Relaxed structures: Pbam Bi2Al4O9(001) on Fm-3m AgCl(100)

1 cell of Bi2Al4O9(001) on 4 of AgCl(100), with [010] along [011]; the film is strained by +1.1% and −4.0% in the plane and +1.0% along its normal. The learned potential PET-MAD placed the film on the substrate, for up to three pairs of terminations. DFT then relaxed up to 6 Å on each side of the interface, with the rest of the substrate held and the rest of the film rigid, and the same atoms of each slab alone.

The interface (32 Ag, 32 Al, 16 Bi, 32 Cl and 72 O atoms), relaxed in r2SCAN+rVV10:
184
Lattice="7.7811 0 0 0 7.7811 0 0 0 60.48" pbc="T T F"
Cl 0.009 0.025 7.893
Cl 3.9 0.025 7.893
Cl 0.009 3.916 7.893
Cl 3.9 3.916 7.893
Ag 1.954 1.965 8.103
Ag 5.845 1.965 8.103
Ag 1.954 5.856 8.103
Ag 5.845 5.856 8.103
Ag 0.022 0.02 10.672
Ag 3.913 0.02 10.672
Ag 0.022 3.911 10.672
Ag 3.913 3.911 10.672
Cl 1.968 1.969 10.801
Cl 5.858 1.969 10.801
Cl 1.968 5.86 10.801
Cl 5.858 5.86 10.801
Cl 0 0 13.521
Cl 3.891 0 13.521
Ag 1.945 1.945 13.521
Ag 5.836 1.945 13.521
Cl 0 3.891 13.521
Cl 3.891 3.891 13.521
Ag 1.945 5.836 13.521
Ag 5.836 5.836 13.521
Ag 0 0 16.272
Ag 3.891 0 16.272
Cl 1.945 1.945 16.272
Cl 5.836 1.945 16.272
Ag 0 3.891 16.272
Ag 3.891 3.891 16.272
Cl 1.945 5.836 16.272
Cl 5.836 5.836 16.272
Cl 0 0 19.023
Cl 3.891 0 19.023
Ag 1.945 1.945 19.023
Ag 5.836 1.945 19.023
Cl 0 3.891 19.023
Cl 3.891 3.891 19.023
Ag 1.945 5.836 19.023
Ag 5.836 5.836 19.023
Ag 0 0 21.774
Ag 3.891 0 21.774
Cl 1.945 1.945 21.774
Cl 5.836 1.945 21.774
Ag 0 3.891 21.774
Ag 3.891 3.891 21.774
Cl 1.945 5.836 21.774
Cl 5.836 5.836 21.774
Cl 7.751 3.871 24.461
Ag 1.921 5.844 24.453
Ag 5.809 5.797 24.451
Cl 3.862 7.777 24.461
Cl 7.755 0.071 24.62
Ag 1.904 1.939 24.633
Ag 5.796 1.924 24.634
Cl 3.861 3.794 24.619
Ag 4.155 0.13 27.149
Ag 0.27 3.717 27.147
Cl 1.853 5.668 27.121
Cl 5.745 5.968 27.119
Ag 7.719 0.032 27.529
Cl 2.197 1.681 27.53
Cl 6.084 2.176 27.527
Ag 3.831 3.825 27.531
O 4.103 4.869 29.63
O 0.211 6.775 29.63
Bi 6.197 4.812 29.911
Bi 2.304 6.828 29.912
O 1.375 0.732 31.03
O 5.266 3.126 31.03
O 2.004 5.013 31.064
O 5.893 6.627 31.062
Al 3.629 4.053 31.209
Al 7.518 7.588 31.21
O 6.775 0.978 32.404
Al 2.319 1.211 32.443
Al 6.211 2.649 32.444
O 2.886 2.88 32.402
Al 0.986 4.979 32.529
Al 4.877 6.664 32.527
O 3.592 0.029 32.551
O 7.482 3.833 32.553
O 4.268 5.022 32.609
O 0.379 6.623 32.611
Al 7.5 0.002 33.896
O 1.284 1.069 33.894
O 5.175 2.794 33.895
Al 3.608 3.859 33.894
O 1.976 4.826 33.991
O 5.868 6.814 33.989
O 6.934 1.083 35.365
Bi 4.801 1.274 35.386
Bi 0.913 2.582 35.39
O 3.043 2.781 35.364
O 4.178 4.94 35.382
Bi 6.293 5.206 35.355
Bi 2.405 6.441 35.351
O 0.287 6.699 35.384
O 1.339 0.993 36.791
O 5.215 2.85 36.8
O 2.02 4.9 36.8
O 5.891 6.76 36.79
Al 3.617 3.874 36.868
Al 7.507 7.766 36.868
O 6.803 1.034 38.239
Al 2.351 1.167 38.237
Al 6.239 2.693 38.239
O 2.889 2.835 38.24
O 7.51 3.873 38.239
O 4.343 4.916 38.24
Al 0.996 5.058 38.239
Al 4.88 6.585 38.238
O 0.425 6.713 38.238
O 3.612 7.762 38.235
Al 3.617 3.874 39.611
Al 7.507 7.765 39.608
O 1.341 0.991 39.685
O 5.215 2.849 39.68
O 2.018 4.9 39.68
O 5.892 6.759 39.686
O 6.945 1.066 41.104
Bi 4.828 1.288 41.107
Bi 0.931 2.558 41.104
O 3.051 2.801 41.107
O 4.184 4.944 41.106
Bi 6.301 5.192 41.106
Bi 2.408 6.461 41.106
O 0.289 6.685 41.106
O 1.339 0.993 42.525
O 5.215 2.85 42.534
O 2.02 4.9 42.534
O 5.891 6.76 42.524
Al 3.617 3.874 42.602
Al 7.507 7.766 42.602
O 6.803 1.034 43.973
Al 2.351 1.167 43.971
Al 6.239 2.693 43.974
O 2.889 2.835 43.974
O 7.51 3.873 43.973
O 4.343 4.916 43.974
Al 0.996 5.058 43.973
Al 4.88 6.585 43.973
O 0.425 6.713 43.972
O 3.612 7.762 43.969
Al 3.617 3.874 45.345
Al 7.507 7.765 45.342
O 1.341 0.991 45.419
O 5.215 2.849 45.414
O 2.018 4.9 45.414
O 5.892 6.759 45.42
O 6.945 1.066 46.838
Bi 4.828 1.288 46.842
Bi 0.931 2.558 46.838
O 3.051 2.801 46.841
O 4.184 4.944 46.84
Bi 6.301 5.192 46.84
Bi 2.408 6.461 46.84
O 0.289 6.685 46.84
O 1.35 0.944 48.208
O 5.245 2.912 48.208
Al 3.625 3.879 48.312
O 2.049 4.947 48.328
O 5.937 6.7 48.327
Al 7.513 7.761 48.317
O 6.871 1.143 49.584
O 2.985 2.717 49.583
O 7.473 3.97 49.579
O 3.577 7.667 49.569
Al 2.355 1.09 49.654
Al 6.244 2.773 49.656
O 4.346 4.865 49.836
Al 0.997 5.094 49.771
Al 4.883 6.549 49.77
O 0.45 6.776 49.839
Al 7.508 0.21 50.999
Al 3.618 3.652 50.998
O 1.356 1.155 51.135
O 5.248 2.707 51.141
O 1.918 4.539 51.184
O 5.799 7.112 51.186
Bi 5.031 0.979 52.397
Bi 1.133 2.889 52.383
O 7.088 1.021 52.581
O 3.191 2.838 52.576

The strained slab of Pbam Bi2Al4O9(001) alone (32 Al, 16 Bi and 72 O atoms), relaxed in r2SCAN+rVV10:
120
Lattice="7.7811 0 0 0 7.7811 0 0 0 36" pbc="T T F"
O 4.029 4.931 6.531
O 0.14 6.709 6.532
Bi 6.091 4.87 6.726
Bi 2.202 6.772 6.729
O 1.413 0.65 7.911
O 5.306 3.212 7.912
O 1.974 5.039 7.976
O 5.865 6.602 7.975
Al 3.607 4.099 8.107
Al 7.498 7.543 8.107
O 6.769 0.978 9.26
Al 2.328 1.204 9.336
Al 6.219 2.657 9.337
O 2.881 2.882 9.259
Al 4.862 6.662 9.45
O 3.616 0.06 9.534
O 7.508 3.799 9.54
Al 0.971 4.979 9.452
O 4.246 5.028 9.523
O 0.357 6.614 9.523
Al 7.494 0.007 10.789
O 1.269 1.079 10.771
O 5.16 2.782 10.771
Al 3.603 3.853 10.79
O 1.978 4.823 10.895
O 5.87 6.816 10.893
Bi 2.409 6.443 12.249
O 6.927 1.083 12.251
Bi 4.791 1.269 12.27
Bi 0.902 2.587 12.275
O 3.036 2.776 12.251
O 4.183 4.933 12.275
Bi 6.297 5.202 12.253
O 0.291 6.707 12.276
O 1.337 0.992 13.68
O 5.212 2.85 13.689
O 2.018 4.9 13.689
O 5.889 6.759 13.679
Al 3.615 3.874 13.757
Al 7.504 7.765 13.757
O 6.801 1.034 15.128
Al 2.349 1.167 15.126
Al 6.237 2.692 15.129
O 2.887 2.834 15.129
O 7.508 3.873 15.128
O 4.341 4.915 15.129
Al 0.994 5.058 15.128
Al 4.878 6.584 15.128
O 0.423 6.713 15.127
O 3.61 7.762 15.124
Al 3.615 3.873 16.5
Al 7.505 7.764 16.497
O 1.338 0.991 16.574
O 5.213 2.848 16.569
O 2.015 4.899 16.569
O 5.89 6.759 16.575
O 6.943 1.066 17.993
Bi 4.826 1.287 17.997
Bi 0.929 2.557 17.993
O 3.049 2.8 17.996
O 4.182 4.944 17.995
Bi 6.299 5.191 17.995
Bi 2.406 6.46 17.995
O 0.287 6.684 17.995
O 1.337 0.992 19.414
O 5.212 2.85 19.423
O 2.018 4.9 19.423
O 5.889 6.759 19.413
Al 3.615 3.874 19.491
Al 7.504 7.765 19.491
O 6.801 1.034 20.862
Al 2.349 1.167 20.86
Al 6.237 2.692 20.863
O 2.887 2.834 20.863
O 7.508 3.873 20.862
O 4.341 4.915 20.863
Al 0.994 5.058 20.862
Al 4.878 6.584 20.862
O 0.423 6.713 20.861
O 3.61 7.762 20.858
Al 3.615 3.873 22.235
Al 7.505 7.764 22.231
O 1.338 0.991 22.308
O 5.213 2.848 22.303
O 2.015 4.899 22.303
O 5.89 6.759 22.309
O 6.943 1.066 23.727
Bi 4.826 1.287 23.731
Bi 0.929 2.557 23.727
O 3.049 2.8 23.73
O 4.182 4.944 23.73
Bi 6.299 5.191 23.729
Bi 2.406 6.46 23.729
O 0.287 6.684 23.729
O 1.348 0.944 25.097
O 5.243 2.911 25.097
Al 3.623 3.879 25.201
O 2.047 4.947 25.217
O 5.935 6.7 25.216
Al 7.511 7.761 25.206
Al 2.353 1.089 26.543
O 6.869 1.143 26.473
O 2.983 2.716 26.472
Al 6.242 2.772 26.546
O 7.471 3.97 26.468
O 3.575 7.666 26.458
O 4.344 4.864 26.725
Al 0.995 5.094 26.66
Al 4.881 6.548 26.66
O 0.448 6.775 26.728
Al 7.505 0.21 27.888
Al 3.616 3.651 27.887
O 1.354 1.154 28.024
O 5.246 2.706 28.03
O 1.916 4.538 28.073
O 5.797 7.112 28.075
Bi 5.029 0.978 29.287
Bi 1.13 2.888 29.272
O 7.086 1.021 29.47
O 3.189 2.838 29.465
